Relaxed surfaces of Tl3ZnCl5 (I4/mcm)

Miller indices refer to the conventional cell with roughly a = 8.3 Å, c = 14.2 Å. A slab's termination, or an adsorbate's site, needn't be the most stable one. Unless it was free, the lattice is the bulk crystal's, which may come from another functional.

A (101) slab (40 Cl, 24 Tl and 8 Zn atoms), relaxed in r2SCAN+rVV10 with the first 30 atoms held:
72
Lattice="9.2583 0 0 -1.9069 14.7717 0 0 0 28.7115" pbc="T T F"
Tl 7.42 6.961 11.895
Tl 1.838 14.347 11.895
Cl 2.015 2.184 12.143
Cl 5.69 9.569 12.143
Tl 8.374 0.44 12.567
Zn 0.953 4.133 12.567
Tl 2.791 7.826 12.567
Zn 4.629 11.519 12.567
Cl 8.017 3.804 12.99
Cl 2.434 11.19 12.99
Tl 4.893 3.612 13.238
Tl -0.69 10.997 13.238
Cl 5.475 0.462 14.361
Cl 2.015 5.026 14.351
Cl 5.583 6.437 14.356
Cl -0.108 7.847 14.361
Cl 5.69 12.412 14.351
Cl 0 13.823 14.356
Tl 2.597 1.876 15.473
Tl 6.273 9.262 15.473
Cl 8.731 1.684 15.721
Cl 3.149 9.069 15.721
Zn 6.536 1.355 16.145
Tl 8.374 5.048 16.145
Zn 0.953 8.741 16.145
Tl 2.791 12.434 16.145
Cl 5.475 3.304 16.568
Cl -0.108 10.69 16.568
Tl 3.745 5.913 16.816
Tl 7.42 13.298 16.816
Cl 3.375 5.652 7.443
Cl 3.9 11.701 7.441
Cl 7.322 13.109 7.362
Tl 4.579 14.432 7.95
Tl 0.825 7.541 8.418
Cl 6.771 7.206 8.553
Cl 1.304 14.629 8.621
Zn 4.599 6.768 8.92
Tl 6.229 10.61 8.991
Zn -0.907 14.255 8.964
Cl -0.07 1.46 9.347
Tl 3.006 3.021 9.279
Cl 3.476 8.673 9.502
Tl 1.907 11.503 9.566
Tl 7.359 3.934 9.744
Cl 5.62 1.841 10.704
Cl 1.02 5.421 10.7
Cl 4.647 5.465 10.849
Cl 0.079 9.147 10.767
Cl 4.676 12.941 10.799
Cl -0.986 13.018 10.899
Cl 6.568 7.242 17.812
Cl 2.843 0.023 17.862
Cl 0.906 7.319 17.912
Cl 5.504 11.113 17.944
Cl 6.47 0.067 18.011
Cl 1.87 3.647 18.008
Tl 0.131 1.554 18.967
Tl 3.675 8.756 19.146
Cl 2.107 11.587 19.21
Tl 4.484 2.467 19.433
Cl 7.559 4.028 19.365
Zn 6.489 6.004 19.747
Tl -0.646 9.649 19.72
Zn 0.984 13.491 19.792
Cl 4.279 5.631 20.09
Cl -1.188 13.053 20.159
Tl 4.758 12.718 20.293
Tl 1.004 5.827 20.762
Cl 7.519 7.151 21.349
Cl 1.682 8.559 21.271
Cl 2.208 14.607 21.268

A (101) slab (40 Cl, 24 Tl and 8 Zn atoms), relaxed in r2SCAN+rVV10 with the first 30 atoms held:
72
Lattice="8.2499 0 0 0 16.5772 0 0 0 28.7217" pbc="T T F"
Tl 6.962 3.542 11.9
Tl 2.837 11.83 11.9
Cl 5.397 0.831 12.148
Cl 1.272 9.119 12.148
Zn 0 7.301 12.572
Tl 4.125 7.301 12.572
Tl 0 15.589 12.572
Zn 4.125 15.589 12.572
Cl 1.272 5.482 12.995
Cl 5.397 13.771 12.995
Tl 2.837 2.771 13.244
Tl 6.962 11.06 13.244
Cl 0 2.13 14.361
Cl 5.397 4.696 14.366
Cl 6.978 7.853 14.356
Cl 4.125 10.419 14.361
Cl 1.272 12.984 14.366
Cl 2.853 16.141 14.356
Tl 5.413 1.489 15.478
Tl 1.288 9.778 15.478
Cl 2.853 7.067 15.726
Cl 6.978 15.355 15.726
Tl 0 5.248 16.15
Zn 4.125 5.248 16.15
Zn 0 13.536 16.15
Tl 4.125 13.536 16.15
Cl 2.853 3.429 16.573
Cl 6.978 11.718 16.573
Tl 1.288 0.718 16.821
Tl 5.413 9.007 16.821
Cl 1.634 0.587 7.406
Cl 7.91 6.747 7.508
Cl 7.072 11.836 7.464
Tl 5.406 5.436 8.058
Tl 0.919 13.843 8.228
Cl 2.815 11.155 8.332
Cl 6.995 2.835 8.563
Zn 0.108 1.04 8.933
Tl 8.21 9.503 8.925
Tl 4.07 1.311 9.327
Cl 3.13 7.432 9.276
Zn 3.763 9.498 9.33
Tl 1.043 4.995 9.428
Cl 7.019 15.828 9.368
Tl 5.555 13.044 9.569
Cl 4.073 4.15 10.67
Cl 5.434 9.937 10.7
Cl 2.838 15.054 10.798
Cl 1.186 1.665 10.879
Cl 6.89 6.688 10.876
Cl 0.002 12.581 10.859
Cl 5.485 5.861 17.845
Cl 2.939 10.884 17.843
Cl 1.287 14.071 17.924
Cl 4.123 16.544 17.863
Cl 6.941 2.612 18.022
Cl 0.052 8.399 18.051
Tl 6.82 16.081 19.153
Tl 3.082 7.554 19.294
Zn 0.362 3.051 19.391
Cl 0.995 5.116 19.446
Tl 0.055 11.238 19.394
Cl 5.356 13.298 19.354
Tl 4.165 3.046 19.797
Zn 4.017 11.509 19.788
Cl 5.38 9.713 20.159
Cl 1.31 1.394 20.389
Tl 3.205 15.283 20.493
Tl 6.969 7.113 20.663
Cl 4.465 5.802 21.213
Cl 5.303 0.713 21.258
Cl 2.491 11.961 21.315

A (100) slab (30 Cl, 18 Tl and 6 Zn atoms), relaxed in r2SCAN+rVV10 with the first 18 atoms held:
54
Lattice="8.2499 0 0 0 14.3785 0 0 0 28.3236" pbc="T T F"
Tl 6.962 0 12.874
Cl 1.272 2.228 12.889
Cl 6.978 4.961 12.889
Tl 1.288 7.189 12.874
Cl 6.978 9.417 12.889
Cl 1.272 12.151 12.889
Cl 4.125 0 14.162
Zn 0 3.595 14.162
Tl 4.125 3.595 14.162
Cl 4.125 7.189 14.162
Zn 0 10.784 14.162
Tl 4.125 10.784 14.162
Tl 1.288 0 15.45
Cl 6.978 2.228 15.434
Cl 1.272 4.961 15.434
Tl 6.962 7.189 15.45
Cl 1.272 9.417 15.434
Cl 6.978 12.151 15.434
Tl 1.25 0 7.603
Tl 7 7.189 7.603
Cl 2.69 2.376 8.737
Cl 5.56 4.814 8.737
Cl 5.56 9.565 8.737
Cl 2.69 12.003 8.737
Cl 8.21 0 10.014
Zn 4.125 3.595 9.994
Cl 0.04 7.189 10.014
Zn 4.125 10.784 9.994
Tl 0 3.595 10.282
Tl 0 10.784 10.282
Tl 3.019 0 11.276
Cl 5.347 2.207 11.312
Cl 2.903 4.982 11.312
Tl 5.231 7.189 11.276
Cl 2.903 9.397 11.312
Cl 5.347 12.171 11.312
Tl 5.231 0 17.047
Cl 2.903 2.207 17.012
Cl 5.347 4.982 17.012
Tl 3.019 7.189 17.047
Cl 5.347 9.397 17.012
Cl 2.903 12.171 17.012
Tl 0 3.595 18.042
Tl 0 10.784 18.042
Cl 0.04 0 18.31
Zn 4.125 3.595 18.33
Cl 8.21 7.189 18.31
Zn 4.125 10.784 18.33
Cl 5.56 2.376 19.586
Cl 2.69 4.814 19.586
Cl 2.69 9.565 19.586
Cl 5.56 12.003 19.586
Tl 7 0 20.72
Tl 1.25 7.189 20.72

A (112) slab (30 Cl, 18 Tl and 6 Zn atoms), relaxed in r2SCAN+rVV10 with the first 24 atoms held:
54
Lattice="9.2583 0 0 0 11.6672 0 0 0 27.9897" pbc="T T F"
Tl 8.374 0 11.73
Tl 3.745 1.095 11.73
Cl 0.881 2.917 11.723
Cl 6.609 2.917 11.736
Tl 3.745 4.738 11.73
Tl 8.374 5.834 11.73
Cl 5.475 6.951 13.134
Tl 2.597 8.75 13.144
Cl 5.475 10.55 13.134
Cl 8.731 8.75 13.459
Cl 1.907 0 13.995
Zn 6.536 2.917 13.995
Cl 1.907 5.834 13.995
Zn 6.536 8.75 13.995
Cl 4.341 2.917 14.531
Tl 1.217 2.917 14.845
Cl 7.597 1.117 14.856
Cl 7.597 4.716 14.856
Tl 4.698 0 16.26
Tl 4.698 5.834 16.26
Tl 0.069 6.929 16.26
Cl 2.933 8.75 16.266
Cl 6.463 8.75 16.253
Tl 0.069 10.572 16.26
Cl 1.202 9.064 7.206
Tl 7.581 10.489 7.448
Tl 2.874 0.081 7.742
Cl 9.145 1.129 8.6
Tl 6.37 3.264 8.593
Cl 9.001 4.769 8.706
Cl 3.095 2.906 8.911
Cl 5.531 11.603 9.276
Zn 0.898 3.033 9.443
Zn 1.002 8.715 9.391
Cl 5.717 5.868 9.661
Cl 8.044 8.898 9.919
Cl 1.984 6.984 10.401
Tl 4.9 8.569 10.367
Cl 2.013 10.557 10.405
Cl 1.801 1.11 17.585
Tl 8.172 3.098 17.623
Cl 1.83 4.684 17.589
Cl 5.028 2.77 18.071
Cl 7.355 5.799 18.329
Zn 2.916 8.634 18.547
Zn 2.812 2.952 18.598
Cl 7.541 0.064 18.714
Cl 0.719 8.761 19.078
Cl 4.072 6.898 19.284
Tl 6.702 8.403 19.397
Cl 3.927 10.538 19.39
Tl 0.94 11.586 20.247
Tl 5.491 1.178 20.541
Cl 2.612 2.603 20.784

A (110) slab (20 Cl, 12 Tl and 4 Zn atoms), relaxed in r2SCAN+rVV10 with the first 10 atoms held:
36
Lattice="9.2583 0 0 -1.9069 9.0598 0 0 0 26.0672" pbc="T T F"
Tl 1.838 2.265 11.938
Cl 7.244 5.391 11.916
Cl 3.783 8.199 11.916
Cl 0 0 13.034
Tl 6.467 2.265 13.034
Cl 3.676 4.53 13.034
Tl 0.884 6.795 13.034
Tl 5.514 6.795 14.129
Cl 3.568 0.861 14.151
Cl 0.108 3.669 14.151
Cl -1.486 8.995 7.154
Tl 0.599 6.967 7.464
Tl 1.696 2.134 8.324
Cl 7.326 5.407 8.282
Cl 3.629 8.11 8.272
Tl 6.532 8.187 9.818
Zn 4.667 0.011 10.078
Cl 8.369 2.264 10.106
Zn 8.293 4.526 10.094
Cl 1.247 5.121 10.138
Cl 0.492 8.615 10.142
Cl 4.698 2.263 10.174
Tl 4.385 5.362 10.337
Tl 0.709 0.832 15.73
Cl 6.83 0.591 15.93
Cl 6.075 4.085 15.925
Cl -0.885 6.793 15.893
Zn -0.916 4.541 15.989
Cl 2.786 6.793 15.961
Zn 2.71 9.056 15.973
Tl 2.856 3.657 16.249
Tl 5.372 6.664 17.744
Cl 3.65 0.877 17.785
Cl -0.047 3.58 17.795
Tl 6.182 2.437 18.603
Cl 4.097 4.465 18.913

A (211) slab (30 Cl, 18 Tl and 6 Zn atoms), relaxed in r2SCAN+rVV10 with the first 21 atoms held:
54
Lattice="9.2583 0 0 -1.7688 14.7889 0 0 0 25.9621" pbc="T T F"
Cl 1.026 0.937 11.197
Cl 4.557 0.925 11.192
Cl 1.907 8.325 11.194
Cl 1.799 12.137 11.615
Cl 5.475 7.093 11.881
Zn 0.953 3.012 12.088
Tl 4.698 10.406 12.088
Cl 8.017 3.505 12.299
Tl 4.893 3.793 12.423
Tl 7.42 0.212 12.868
Cl 7.49 12.488 12.981
Tl 0.069 9.974 13.094
Tl 2.597 6.393 13.539
Cl -0.527 6.682 13.663
Zn 6.536 7.175 13.874
Tl 1.023 14.569 13.874
Cl 2.015 3.094 14.081
Cl 3.922 12.838 14.347
Cl 5.583 1.861 14.768
Cl 6.463 9.25 14.765
Cl 2.933 9.262 14.77
Cl 7.699 11.007 7.244
Cl 0.257 0.602 7.707
Cl 6.771 7.383 7.832
Cl 1.856 13.633 8.293
Zn 6.607 9.541 8.483
Tl 2.713 1.806 8.598
Cl 4.409 9.843 8.97
Tl 1.277 10.269 9.024
Tl 4.032 6.654 9.056
Tl 7.398 1.586 9.446
Tl -1.116 12.995 9.511
Cl 5.799 4.27 9.554
Cl 5.093 13.16 10.249
Tl 8.176 6.289 10.298
Zn 2.893 13.616 10.263
Cl 7.692 9.614 10.568
Cl 1.979 4.491 10.739
Cl 5.55 5.736 15.315
Cl 9.071 0.561 15.413
Tl 8.219 3.616 15.425
Zn 2.887 11.371 15.735
Tl 6.891 12.238 15.828
Cl 0.684 11.745 15.91
Tl 0.191 8.428 16.266
Cl 2.072 6.296 16.692
Tl 3.462 3.415 16.792
Tl 4.404 14.628 17.027
Cl 3.043 0.348 17.124
Tl 4.467 8.091 17.112
Zn 0.838 0.721 17.541
Cl 4.046 11.282 17.631
Cl 0.677 2.916 18.014
Cl 7.149 14.037 18.684

A (111) slab (40 Cl, 24 Tl and 8 Zn atoms), relaxed in r2SCAN+rVV10 with the first 24 atoms held:
72
Lattice="11.6672 0 0 -5.8336 15.5169 0 0 0 25.2113" pbc="T T F"
Cl 8.75 6.953 11.056
Cl 0 4.469 11.254
Cl 5.834 4.469 11.254
Tl 1.095 12.227 11.254
Tl 4.738 12.227 11.254
Cl 2.917 1.984 11.452
Cl 2.917 9.486 12.084
Cl -4.716 14.292 12.092
Cl -1.117 14.292 12.092
Tl 8.75 4.057 12.269
Zn 2.917 0.041 12.606
Zn 8.75 0.041 12.606
Tl 0 7.8 12.606
Tl 5.834 7.8 12.606
Tl -2.917 11.542 12.942
Cl 6.951 1.308 13.119
Cl 10.55 1.308 13.119
Cl 2.917 6.113 13.127
Cl 2.917 13.615 13.759
Tl 1.095 3.372 13.957
Tl 4.738 3.372 13.957
Cl 0 11.131 13.957
Cl 5.834 11.131 13.957
Cl -2.917 8.646 14.155
Tl 2.984 13.668 7.625
Cl 0.989 3.148 7.7
Cl 4.711 3.557 7.725
Cl -2.735 8.378 7.713
Tl 0.015 10.172 7.67
Zn 2.958 2.243 7.892
Cl 3.393 0.144 8.141
Cl 0.06 13.02 8.483
Tl -1.053 5.405 8.743
Tl 6.985 5.499 8.731
Cl 2.997 10.783 8.703
Cl 5.732 13.758 8.7
Cl 8.756 3.005 9.36
Cl 1.151 7.65 9.38
Cl 4.763 7.519 9.534
Tl -3.09 12.998 9.464
Zn -2.966 8.907 9.853
Zn 3.007 8.856 9.898
Tl -0.231 1.21 9.994
Tl 6.02 1.5 10.043
Tl 2.926 5.035 10.164
Cl 2.793 14.989 10.417
Cl -1.136 10.154 10.502
Cl 6.957 10.179 10.491
Cl -1.123 5.42 14.72
Cl 6.97 5.445 14.709
Cl 3.04 0.611 14.794
Tl 2.907 10.564 15.047
Tl -0.186 14.1 15.168
Tl 6.065 14.389 15.217
Zn 2.826 6.743 15.313
Zn 8.8 6.693 15.358
Tl 8.923 2.601 15.747
Cl 1.071 8.081 15.677
Cl 4.682 7.95 15.831
Cl -2.923 12.595 15.851
Cl 0.101 1.842 16.511
Cl 2.837 4.816 16.508
Tl -1.152 10.101 16.481
Tl 6.887 10.194 16.468
Cl 5.773 2.579 16.729
Cl 2.44 15.455 17.07
Zn 2.876 13.357 17.32
Tl 5.818 5.427 17.541
Cl 8.569 7.221 17.498
Cl 1.123 12.042 17.487
Cl 4.844 12.451 17.511
Tl 2.85 1.931 17.586

A (001) slab (20 Cl, 12 Tl and 4 Zn atoms), relaxed in r2SCAN+rVV10 with the first 14 atoms held:
36
Lattice="8.2499 0 0 0 8.2499 0 0 0 28.7785" pbc="T T F"
Cl 5.397 1.272 12.161
Cl 1.272 2.853 12.161
Cl 6.978 5.397 12.161
Cl 2.853 6.978 12.161
Cl 0 0 14.389
Tl 2.837 1.288 14.389
Tl 6.962 2.837 14.389
Cl 4.125 4.125 14.389
Tl 1.288 5.413 14.389
Tl 5.413 6.962 14.389
Cl 5.397 1.272 16.617
Cl 1.272 2.853 16.617
Cl 6.978 5.397 16.617
Cl 2.853 6.978 16.617
Cl 4.088 4.222 7.431
Tl 6.807 4.96 7.385
Tl 3.02 6.893 7.459
Cl 2.752 1.185 9.422
Cl 6.976 2.851 9.402
Cl 1.145 5.542 9.423
Cl 5.409 7.005 9.362
Tl 4.062 4.004 10.599
Zn 4.113 0.025 10.76
Zn 8.244 4.113 10.77
Tl 0.032 0 11.168
Tl 4.093 4.125 17.611
Zn 0.012 4.15 18.019
Zn 4.131 8.238 18.009
Tl 0.063 8.129 18.18
Cl 2.98 1.417 19.356
Cl 6.965 2.88 19.416
Cl 1.373 5.31 19.356
Cl 5.399 6.976 19.377
Cl 0.037 0.098 21.347
Tl 1.105 2.768 21.319
Tl 5.568 0.835 21.394

A (102) slab (40 Cl, 24 Tl and 8 Zn atoms), relaxed in r2SCAN+rVV10 with the first 36 atoms held:
72
Lattice="8.2499 0 0 0 21.8858 0 0 0 26.2626" pbc="T T F"
Cl 1.272 5.41 10.933
Tl 1.288 8.804 10.93
Cl 6.978 16.353 10.933
Tl 6.962 19.747 10.93
Cl 5.397 0.504 11.582
Cl 2.853 11.447 11.582
Tl 0 2.362 11.776
Zn 4.125 2.362 11.776
Cl 4.125 7.833 11.776
Tl 0 13.305 11.776
Zn 4.125 13.305 11.776
Cl 4.125 18.776 11.776
Cl 5.397 4.219 11.971
Cl 2.853 15.162 11.971
Tl 6.962 6.862 12.623
Cl 6.978 10.256 12.62
Tl 1.288 17.805 12.623
Cl 1.272 21.199 12.62
Cl 2.853 2.3 13.643
Tl 2.837 5.694 13.64
Cl 5.397 13.243 13.643
Tl 5.413 16.637 13.64
Cl 1.272 8.338 14.292
Cl 6.978 19.28 14.292
Cl 0 4.723 14.486
Zn 0 10.195 14.486
Tl 4.125 10.195 14.486
Cl 0 15.666 14.486
Zn 0 21.138 14.486
Tl 4.125 21.138 14.486
Cl 6.978 1.109 14.681
Cl 1.272 12.052 14.681
Tl 5.413 3.752 15.333
Cl 5.397 7.146 15.33
Tl 2.837 14.695 15.333
Cl 2.853 18.089 15.33
Cl 1.766 6.892 7.766
Cl 6.484 17.835 7.766
Tl 5.868 1.4 8.402
Tl 2.382 12.343 8.402
Cl 7.261 3.982 8.469
Cl 0.989 14.925 8.469
Zn 0.194 5.842 8.929
Zn 8.056 16.785 8.929
Cl 8.247 0.219 9.345
Cl 0.003 11.162 9.345
Tl 4.126 5.684 9.43
Cl 6.847 7.427 9.426
Tl 4.124 16.627 9.43
Cl 1.403 18.37 9.426
Cl 2.952 2.443 9.87
Tl 5.495 10.124 9.858
Cl 5.298 13.386 9.87
Tl 2.755 21.067 9.858
Tl 1.37 2.432 16.405
Cl 7.077 10.113 16.393
Tl 6.88 13.375 16.405
Cl 1.173 21.056 16.393
Cl 2.722 5.129 16.836
Tl 0.001 6.872 16.833
Cl 5.528 16.072 16.836
Tl 8.249 17.815 16.833
Cl 4.128 1.395 16.918
Cl 4.122 12.337 16.918
Zn 4.319 6.714 17.333
Zn 3.931 17.657 17.333
Cl 3.136 8.574 17.794
Cl 5.114 19.517 17.794
Tl 6.507 0.214 17.86
Tl 1.743 11.156 17.86
Cl 5.891 5.664 18.496
Cl 2.359 16.607 18.496

A (103) slab (30 Cl, 18 Tl and 6 Zn atoms), relaxed in r2SCAN+rVV10 with the first 21 atoms held:
54
Lattice="8.2499 0 0 -4.125 14.3117 0 0 0 28.4024" pbc="T T F"
Cl 6.978 0.026 11.636
Cl 0 3.611 12.129
Cl 1.272 7.197 12.623
Tl 5.413 2.498 12.776
Cl -2.853 12.137 12.914
Zn 0 8.984 13.165
Tl 4.125 8.984 13.165
Cl 5.397 5.831 13.416
Tl 1.288 1.158 13.554
Cl 1.272 10.771 13.708
Cl 4.125 0.045 14.201
Cl 2.853 3.63 14.695
Tl 2.837 13.243 14.848
Cl -1.272 8.57 14.986
Tl 0 5.417 15.237
Zn 4.125 5.417 15.237
Cl 6.978 2.264 15.488
Tl -1.288 11.903 15.626
Cl 2.853 7.204 15.78
Cl 4.125 10.79 16.273
Cl 1.272 0.064 16.767
Cl 2.313 3.406 8.244
Cl 4.971 0.271 8.352
Zn 3.909 2.065 9.033
Tl -0.157 1.676 9.268
Cl -2.799 13.073 9.279
Tl 1.633 8.348 9.605
Cl 5.523 3.57 9.774
Cl 4.141 7.305 10.35
Tl -1.385 6.174 10.649
Cl 2.757 10.817 10.601
Tl -0.07 12.774 10.903
Zn 4.181 12.529 10.997
Cl 2.92 1.412 11.092
Tl 2.773 4.641 11.226
Cl -1.214 9.374 11.326
Tl 4.216 1.656 16.761
Tl 1.249 9.631 16.862
Cl 5.311 4.972 17.121
Zn -0.043 1.847 17.335
Cl 1.172 12.949 17.545
Tl 5.517 8.323 17.679
Cl 1.293 3.604 17.87
Cl -0.072 7.011 18.189
Tl 2.699 6.114 18.894
Cl -1.431 10.866 18.854
Tl 4.042 12.409 18.89
Cl 6.962 1.448 19.143
Zn 0.499 11.878 19.53
Tl 6.827 4.43 19.773
Cl 2.063 10.259 19.829
Tl 2.653 1.289 19.982
Cl 4.01 3.725 20.417
Cl 0.298 13.438 21.079

A (213) slab (40 Cl, 24 Tl and 8 Zn atoms), relaxed in r2SCAN+rVV10 with the first 31 atoms held:
72
Lattice="9.2583 0 0 3.6757 18.0775 0 0 0 25.3634" pbc="T T F"
Cl 11.273 16.673 10.506
Cl 4.341 0.419 10.643
Tl 2.597 6.414 10.762
Cl 10.139 12.418 10.848
Tl 1.217 0.34 10.947
Cl 1.907 3.377 10.854
Cl 6.609 12.414 10.861
Cl 8.731 6.335 11.066
Cl 5.475 8.159 11.203
Tl 3.745 14.18 11.311
Cl 7.597 2.08 11.408
Zn 6.536 6.201 11.585
Tl 8.374 15.24 11.585
Cl 1.907 9.025 12.316
Tl 4.698 2.81 13.047
Zn 6.536 11.848 13.047
Cl 5.475 15.97 13.224
Tl 9.327 3.87 13.322
Cl 7.597 9.891 13.43
Cl 4.341 11.714 13.566
Tl 11.855 17.709 13.686
Cl 2.933 5.632 13.784
Cl 6.463 5.635 13.772
Cl 11.165 14.672 13.778
Tl 10.475 11.635 13.87
Cl 8.731 17.63 13.99
Cl 1.799 1.376 14.126
Tl 9.327 7.397 14.235
Cl 7.597 13.375 14.332
Tl 4.698 8.457 14.509
Zn 6.536 17.496 14.509
Cl 1.929 5.264 7.441
Cl 7.857 6.882 7.396
Cl 9.01 11.449 7.501
Tl 6.374 12.922 7.73
Tl 12.291 16.444 7.674
Tl 7.341 17.397 7.679
Zn 9.963 7.067 7.806
Cl 6.611 1.087 7.915
Cl 1.11 1.106 8.006
Tl 4.911 7.421 8.119
Cl 5.677 10.113 8.145
Cl 3.101 13.274 8.132
Cl 9.118 14.988 8.3
Tl 3.596 2.864 8.54
Cl 1.89 8.772 8.463
Zn 10.175 12.981 8.61
Tl 8.652 3.63 8.883
Cl 5.591 15.801 9.305
Zn 6.546 0.576 10.09
Cl 5.507 4.715 10.211
Tl 8.32 9.73 10.172
Tl 3.643 10.69 10.485
Cl 7.45 2.309 15.196
Zn 2.887 5.08 16.034
Cl 11.016 9.259 16.115
Cl 3.977 3.094 16.243
Tl 4.959 14.264 16.255
Tl 9.369 15.151 16.331
Cl 9.938 4.796 16.406
Cl 7.364 7.975 16.419
Cl 12.046 17.108 16.587
Cl 6.5 17.086 16.709
Tl 8.129 11.051 16.784
Tl 5.809 0.672 16.94
Zn 2.964 10.915 16.875
Tl 0.746 1.556 16.992
Tl 6.695 5.274 16.992
Cl 4.005 6.654 17.124
Cl 5.096 10.726 17.06
Cl 11.145 12.762 17.29
Cl 7.305 13.645 17.914

A (114) slab (40 Cl, 24 Tl and 8 Zn atoms), relaxed in r2SCAN+rVV10 with the first 24 atoms held:
72
Lattice="11.6672 0 0 5.8336 13.7043 0 0 0 27.7959" pbc="T T F"
Cl 8.75 10.858 12.148
Tl 4.738 6.255 12.368
Tl 12.762 6.255 12.368
Zn 8.75 13.107 12.368
Zn 14.584 13.107 12.368
Cl 8.75 1.651 12.587
Tl 8.75 4.704 13.323
Cl 14.584 8.955 13.321
Cl 1.117 0.119 13.531
Cl 4.716 0.119 13.531
Cl 5.834 3.771 13.898
Cl 11.667 3.771 13.898
Tl 5.834 10.624 13.898
Tl 11.667 10.624 13.898
Cl 6.951 7.423 14.265
Cl 10.55 7.423 14.265
Tl 2.917 2.839 14.472
Cl 14.584 12.292 14.475
Cl 2.917 5.891 15.209
Tl 6.929 1.288 15.428
Tl 10.572 1.288 15.428
Zn 8.75 8.14 15.428
Zn 14.584 8.14 15.428
Cl 8.75 10.389 15.648
Cl 8.774 6.453 7.954
Tl 5.687 6.525 8.168
Cl 12.651 3.389 8.306
Cl 4.75 3.661 8.273
Cl 8.741 2.466 8.943
Zn 2.791 4.23 9.22
Zn 8.875 4.625 9.21
Cl 2.836 6.547 9.534
Tl 10.639 11.222 9.589
Tl 6.879 11.297 9.554
Cl 2.956 0.115 10.233
Tl 14.537 9.593 10.264
Cl 6.968 5.147 10.634
Cl 5.881 8.776 10.599
Cl 10.557 5.107 10.725
Tl 5.875 2.202 10.936
Tl 11.614 2.161 10.867
Cl 11.654 8.957 11.036
Cl 16.357 12.279 11.209
Cl 12.797 12.394 11.164
Tl 8.815 7.684 11.251
Cl 2.924 3.607 11.469
Cl 8.751 3.951 16.396
Tl 8.624 13.474 16.523
Cl 4.698 8.868 16.616
Cl 12.813 8.934 16.614
Cl 5.821 12.295 16.744
Tl 11.681 5.469 16.864
Cl 1.088 2.503 17.114
Cl 4.736 2.47 17.23
Tl 5.822 5.555 17.198
Cl 11.699 12.541 17.185
Tl 14.681 11.623 17.519
Cl 8.778 7.375 17.563
Cl 8.896 0.933 18.325
Tl 6.926 9.867 18.465
Tl 10.541 9.917 18.465
Zn 2.818 2.812 18.566
Zn 8.898 3.194 18.559
Cl 2.945 4.985 19.052
Tl 14.552 7.907 19.384
Tl 5.941 0.857 19.536
Cl 10.647 4.142 19.565
Cl 7.038 3.876 19.66
Cl 5.918 7.532 19.805
Cl 2.878 1.001 19.85
Cl 11.589 7.764 20.016
Tl 8.887 6.352 20.596
